Relaxed surfaces of FeS2 (Pnnm)

Miller indices refer to the conventional cell with roughly a = 4.4 Å, b = 5.4 Å, c = 3.4 Å. A slab's termination, or an adsorbate's site, needn't be the most stable one. Unless it was free, the lattice is the bulk crystal's, which may come from another functional.

A (101) slab (14 Fe and 28 S atoms), relaxed in r2SCAN+rVV10 with the first 14 atoms held:
42
Lattice="5.3861 0 0 0 5.5553 0 0 0 31.2889" pbc="T T F"
Fe 0 0.571 12.966
Fe 2.693 3.348 12.966
S 0.66 2.641 13.505
S 2.033 5.419 13.505
S 4.726 0.542 15.105
S 3.353 3.32 15.105
Fe 0 2.612 15.644
Fe 2.693 5.39 15.644
S 2.033 1.905 16.184
S 0.66 4.683 16.184
S 4.726 2.584 17.784
S 3.353 5.362 17.784
Fe 2.693 1.877 18.323
Fe 0 4.654 18.323
S 4.711 0.103 7.136
S 3.368 2.881 7.136
Fe 5.323 2.1 7.75
Fe 2.756 4.878 7.75
S 2.024 1.428 8.085
S 0.669 4.206 8.085
S 4.721 2.048 9.766
S 3.358 4.825 9.766
Fe 2.703 1.299 10.294
Fe 5.376 4.077 10.294
S 0.668 0.602 10.827
S 2.025 3.38 10.827
S 3.354 1.281 12.424
S 4.725 4.059 12.424
S 0.661 1.166 18.865
S 2.032 3.944 18.865
S 3.361 1.845 20.462
S 4.718 4.623 20.462
Fe 0.01 1.148 20.995
Fe 2.683 3.926 20.995
S 2.028 0.399 21.523
S 0.665 3.177 21.523
S 4.717 1.019 23.204
S 3.362 3.797 23.204
Fe 2.63 0.347 23.539
Fe 0.063 3.125 23.539
S 2.018 2.344 24.153
S 0.675 5.122 24.153
